Relaxed structures: I-42d AgInSe2(110) on Fm-3m Cs2TeCl6(110)

3 cells of AgInSe2(110) on 2 of Cs2TeCl6(110), with [1-11] along [1-10]; the film is strained by +1.8% and −2.2% in the plane and −0.1% along its normal. The learned potential PET-MAD placed the film on the substrate, for up to three pairs of terminations. DFT then relaxed up to 6 Å on each side of the interface, with the rest of the substrate held and the rest of the film rigid, and the same atoms of each slab alone.

The interface (33 Ag, 60 Cl, 20 Cs, 33 In, 66 Se and 10 Te atoms), relaxed in r2SCAN+rVV10:
222
Lattice="7.3418 0 0 0 20.7657 0 0 0 56" pbc="T T F"
Cl 1.858 0 6.895
Cl 5.487 0.002 6.897
Cl 1.858 10.383 6.895
Cl 5.487 10.384 6.897
Te 0.002 -0.001 8.596
Te 0.002 10.382 8.596
Cl 7.341 2.558 8.665
Cl 7.338 7.821 8.656
Cl 7.341 12.941 8.665
Cl 7.338 18.204 8.656
Cs 3.675 2.466 8.765
Cs 3.675 7.914 8.756
Cs 3.675 12.849 8.765
Cs 3.675 18.297 8.756
Cl 1.881 5.19 10.505
Cl 5.457 5.191 10.499
Cl 1.79 10.376 10.482
Cl 5.554 10.378 10.482
Cl 1.881 15.573 10.505
Cl 5.457 15.574 10.499
Cl 1.79 20.759 10.482
Cl 5.554 20.761 10.482
Cs 0 2.596 12.344
Cl 3.671 2.641 12.344
Te 3.671 5.191 12.344
Cl 3.671 7.742 12.344
Cs 0 7.787 12.344
Cs 0 12.979 12.344
Cl 3.671 13.024 12.344
Te 3.671 15.574 12.344
Cl 3.671 18.124 12.344
Cs 0 18.17 12.344
Cl 1.868 5.191 14.147
Cl 5.474 5.191 14.147
Cl 1.868 15.574 14.147
Cl 5.474 15.574 14.147
Cl 1.803 0 14.211
Cl 5.539 0 14.211
Cl 1.803 10.383 14.211
Cl 5.539 10.383 14.211
Te 0 0 16.014
Cl 0 2.55 16.014
Cs 3.671 2.596 16.014
Cl 0 7.833 16.014
Cs 3.671 7.787 16.014
Te 0 10.383 16.014
Cl 0 12.933 16.014
Cs 3.671 12.979 16.014
Cl 0 18.215 16.014
Cs 3.671 18.17 16.014
Cl 1.803 0 17.818
Cl 5.539 0 17.818
Cl 1.803 10.383 17.818
Cl 5.539 10.383 17.818
Cl 1.868 5.191 17.882
Cl 5.474 5.191 17.882
Cl 1.868 15.574 17.882
Cl 5.474 15.574 17.882
Cs 0.065 7.734 19.649
Cl 3.685 18.205 19.629
Cl 3.627 2.57 19.678
Te 3.668 5.126 19.698
Cs 0.093 13.048 19.655
Cl 3.713 13.093 19.7
Te 3.688 15.634 19.669
Cs 7.288 2.502 19.75
Cl 3.713 7.667 19.765
Cs 0.008 18.323 19.799
Cl 5.862 10.419 21.206
Cl 1.805 15.689 21.444
Cl 1.792 5.119 21.472
Cl 5.504 15.693 21.452
Cl 5.419 5.022 21.562
Cl 1.931 10.32 21.633
Cl 1.495 0.168 21.924
Cl 5.335 0.16 22.507
Cl 7.104 7.827 23.142
Te 7.235 10.37 23.218
Cl 7.324 12.907 23.197
Cs 3.522 18.176 23.239
Cs 3.58 13.305 23.325
Cs 3.516 7.6 23.517
Cs 3.272 2.686 23.557
Cl 7.313 18.188 23.567
Te 7.309 20.523 24.175
Cl 5.049 10.519 24.358
Cl 7.072 2.487 25.002
Cl 4.944 16.014 25.24
Cl 1.77 9.964 25.352
Cl 2.154 20.421 25.402
Se 1.383 5.974 26.339
Se 5.947 19.864 26.421
Se 3.494 12.744 26.77
Se 1.274 16.187 26.881
Se 3.751 2.584 27.095
Se 6.003 9.111 27.135
In 6.096 1.603 27.213
In 3.692 15.21 27.211
In 1.104 8.339 27.26
Ag 0.642 18.626 27.568
Ag 3.367 5.263 27.709
Ag 5.625 11.691 27.684
Ag 0.573 5.178 28.688
In 0.162 15.265 29.015
In 2.597 1.468 29.123
Se 0.199 2.491 29.117
Ag 2.84 11.849 29.078
Se 0.217 12.666 29.143
Ag 5.169 18.826 29.111
Se 2.601 19.63 29.073
Se 5.08 16.224 29.155
Se 5.27 5.754 29.316
In 4.934 8.341 29.307
Se 2.489 9.219 29.266
Se 1.408 5.621 31.242
Se 1.332 16.139 31.217
Ag 6.359 1.514 31.256
Se 3.833 2.246 31.272
In 3.892 4.844 31.324
Se 6.254 9.281 31.334
In 6.322 11.878 31.278
Se 3.858 12.705 31.339
Ag 3.83 15.335 31.295
In 1.475 18.716 31.279
Se 6.364 19.64 31.307
Ag 1.317 8.226 31.423
Se 5.086 5.743 33.436
Se 0.192 12.665 33.436
Se 2.639 19.587 33.436
Ag 2.655 1.449 33.462
Se 0.169 2.309 33.478
In 0.203 4.906 33.458
Ag 5.102 8.371 33.462
Se 2.616 9.231 33.478
In 2.651 11.828 33.458
Ag 0.208 15.293 33.462
Se 5.064 16.153 33.478
In 5.098 18.75 33.458
In 6.322 1.443 35.621
Se 3.863 2.283 35.644
Ag 3.878 4.914 35.616
Se 1.392 5.769 35.604
In 1.427 8.365 35.621
Se 6.31 9.205 35.644
Ag 6.325 11.836 35.616
Se 3.839 12.691 35.604
In 3.874 15.287 35.621
Se 1.416 16.127 35.644
Ag 1.431 18.758 35.616
Se 6.287 19.613 35.604
In 2.651 1.445 37.785
Se 0.192 2.282 37.763
Ag 0.208 4.91 37.79
Se 5.064 5.77 37.805
In 5.098 8.367 37.785
Se 2.639 9.204 37.763
Ag 2.655 11.832 37.79
Se 0.169 12.692 37.805
In 0.203 15.289 37.785
Se 5.086 16.126 37.763
Ag 5.102 18.754 37.79
Se 2.616 19.614 37.805
Ag 6.325 1.453 39.944
Se 3.839 2.308 39.931
In 3.874 4.904 39.948
Ag 1.431 8.375 39.944
Se 6.287 9.23 39.931
In 6.322 11.826 39.948
Ag 3.878 15.297 39.944
Se 1.392 16.152 39.931
In 1.427 18.748 39.948
Se 1.416 5.744 39.972
Se 3.863 12.666 39.972
Se 6.31 19.588 39.972
Ag 2.655 1.449 42.117
Se 0.169 2.309 42.132
In 0.203 4.906 42.112
Se 5.086 5.743 42.09
Ag 5.102 8.371 42.117
Se 2.616 9.231 42.132
In 2.651 11.828 42.112
Se 0.192 12.665 42.09
Ag 0.208 15.293 42.117
Se 5.064 16.153 42.132
In 5.098 18.75 42.112
Se 2.639 19.587 42.09
In 6.305 1.477 44.268
Se 3.837 2.263 44.299
Ag 3.872 4.903 44.27
Se 1.389 5.789 44.28
In 1.41 8.399 44.268
Se 6.285 9.185 44.299
Ag 6.32 11.825 44.27
Se 3.837 12.711 44.28
In 3.857 15.321 44.268
Se 1.39 16.107 44.299
Ag 1.425 18.746 44.27
Se 6.284 19.633 44.28
Se 0.255 2.417 46.324
Se 2.702 9.339 46.324
Se 5.149 16.261 46.324
In 2.615 1.317 46.413
Se 5.213 5.652 46.432
In 5.062 8.239 46.413
Se 0.319 12.574 46.432
In 0.168 15.161 46.413
Se 2.766 19.496 46.432
Ag 0.562 5.122 46.719
Ag 3.009 12.043 46.719
Ag 5.457 18.965 46.719
Ag 6.097 1.023 47.895
Ag 1.202 7.945 47.895
Ag 3.65 14.867 47.895
In 3.388 4.669 47.957
In 5.835 11.591 47.957
In 0.94 18.513 47.957
Se 3.772 2.201 48.544
Se 6.22 9.123 48.544
Se 1.325 16.045 48.544
Se 1.433 5.708 49.098
Se 3.88 12.63 49.098
Se 6.327 19.551 49.098

The strained slab of I-42d AgInSe2(110) alone (33 Ag, 33 In and 66 Se atoms), relaxed in r2SCAN+rVV10:
132
Lattice="7.3418 0 0 0 20.7657 0 0 0 35.84" pbc="T T F"
Se 1.391 5.801 6.609
Se 3.838 12.723 6.609
Se 6.286 19.645 6.609
Se 3.767 2.253 7.158
Se 6.214 9.175 7.158
Se 1.32 16.097 7.158
In 5.976 1.078 7.732
In 1.082 8 7.732
In 3.529 14.922 7.732
Ag 3.405 4.806 7.809
Ag 5.852 11.728 7.809
Ag 0.958 18.65 7.809
Ag 0.543 5.174 8.971
Ag 2.991 12.096 8.971
Ag 5.438 19.018 8.971
In 2.55 1.448 9.286
Se 0.158 2.462 9.274
In 4.997 8.37 9.286
Se 2.606 9.384 9.274
In 0.103 15.291 9.286
Se 5.053 16.305 9.275
Se 5.218 5.774 9.372
Se 0.324 12.696 9.372
Se 2.771 19.618 9.372
Ag 6.334 1.438 11.417
Se 3.832 2.286 11.41
In 3.911 4.874 11.434
Se 1.443 5.718 11.425
Ag 1.44 8.359 11.417
Se 6.279 9.208 11.41
In 6.359 11.796 11.434
Se 3.89 12.64 11.425
Ag 3.887 15.281 11.417
Se 1.385 16.13 11.41
In 1.464 18.718 11.434
Se 6.337 19.562 11.425
Ag 2.665 1.447 13.596
Se 0.18 2.307 13.611
In 0.214 4.904 13.591
Se 5.097 5.741 13.569
Ag 5.113 8.369 13.596
Se 2.627 9.229 13.611
In 2.661 11.826 13.591
Se 0.202 12.663 13.569
Ag 0.218 15.291 13.596
Se 5.074 16.151 13.611
In 5.108 18.747 13.591
Se 2.649 19.585 13.569
Ag 3.889 4.912 15.75
Se 1.402 5.767 15.737
Ag 6.336 11.834 15.75
Se 3.85 12.689 15.737
Ag 1.441 18.755 15.75
Se 6.297 19.611 15.737
In 6.332 1.441 15.754
Se 3.873 2.281 15.778
In 1.437 8.363 15.754
Se 6.321 9.203 15.778
In 3.885 15.285 15.754
Se 1.426 16.125 15.778
In 2.661 1.443 17.918
Se 0.202 2.28 17.896
Ag 0.218 4.908 17.923
Se 5.074 5.768 17.938
In 5.108 8.365 17.918
Se 2.649 9.202 17.896
Ag 2.665 11.83 17.923
Se 0.18 12.69 17.938
In 0.214 15.287 17.918
Se 5.097 16.124 17.896
Ag 5.113 18.752 17.923
Se 2.627 19.612 17.938
Ag 6.336 1.451 20.077
Se 3.85 2.306 20.064
In 3.885 4.902 20.081
Se 1.426 5.742 20.105
Ag 1.441 8.373 20.077
Se 6.297 9.228 20.064
In 6.332 11.824 20.081
Se 3.873 12.664 20.105
Ag 3.889 15.295 20.077
Se 1.402 16.15 20.064
In 1.437 18.746 20.081
Se 6.321 19.586 20.105
Ag 2.665 1.447 22.25
In 0.214 4.904 22.245
Se 5.097 5.741 22.224
Ag 5.113 8.369 22.25
In 2.661 11.826 22.245
Se 0.202 12.663 22.224
Ag 0.218 15.291 22.25
In 5.108 18.747 22.245
Se 2.649 19.585 22.224
Se 0.18 2.307 22.265
Se 2.627 9.229 22.265
Se 5.074 16.151 22.265
In 6.315 1.475 24.401
Se 3.848 2.261 24.432
Ag 3.883 4.901 24.403
Se 1.399 5.787 24.413
In 1.42 8.397 24.401
Se 6.295 9.183 24.432
Ag 6.33 11.822 24.403
Se 3.847 12.709 24.413
In 3.868 15.319 24.401
Se 1.4 16.105 24.432
Ag 1.435 18.744 24.403
Se 6.294 19.631 24.413
In 2.626 1.315 26.547
Se 0.265 2.415 26.457
In 5.073 8.237 26.547
Se 2.712 9.336 26.457
In 0.178 15.159 26.547
Se 5.159 16.258 26.457
Se 5.224 5.65 26.565
Se 0.329 12.572 26.565
Se 2.776 19.494 26.565
Ag 0.572 5.12 26.853
Ag 3.02 12.041 26.853
Ag 5.467 18.963 26.853
Ag 6.107 1.021 28.028
Ag 1.213 7.943 28.028
Ag 3.66 14.865 28.028
In 3.398 4.667 28.09
In 5.845 11.589 28.09
In 0.951 18.511 28.09
Se 3.783 2.199 28.677
Se 6.23 9.121 28.677
Se 1.335 16.043 28.677
Se 1.443 5.705 29.232
Se 3.89 12.627 29.232
Se 6.338 19.549 29.232
